Relaxed structures from a DFT study of the gas-phase reaction MoOCl4 + C6H5OH → MoO(OC6H5)Cl3 + HCl; second reactant: a molecular model of a phenolic hydroxyl, surface modeled: an oxidised carbon mask, or a resist

They can include metastable forms and fragments. Learned potentials proposed many of the starting structures.

The reactants' complex (6 C, 4 Cl, 6 H, 1 Mo and 2 O atoms, singlet), relaxed in ωB97X-D3(BJ):
19
pbc="F F F"
Mo -0.273 -1.352 2.724
Cl 1.112 -2.798 1.577
Cl -1.942 -2.891 2.379
Cl -1.869 0.225 3.095
Cl 1.224 0.291 2.267
O 0.146 -1.722 4.254
O -0.977 -0.927 0.372
H -1.01 -1.813 -0.013
C -0.37 -0.048 -0.524
C -0.654 1.308 -0.384
H -1.34 1.635 0.4
C -0.042 2.214 -1.249
H -0.255 3.282 -1.147
C 0.832 1.767 -2.244
H 1.305 2.482 -2.921
C 1.1 0.403 -2.368
H 1.785 0.045 -3.141
C 0.503 -0.515 -1.501
H 0.725 -1.584 -1.576
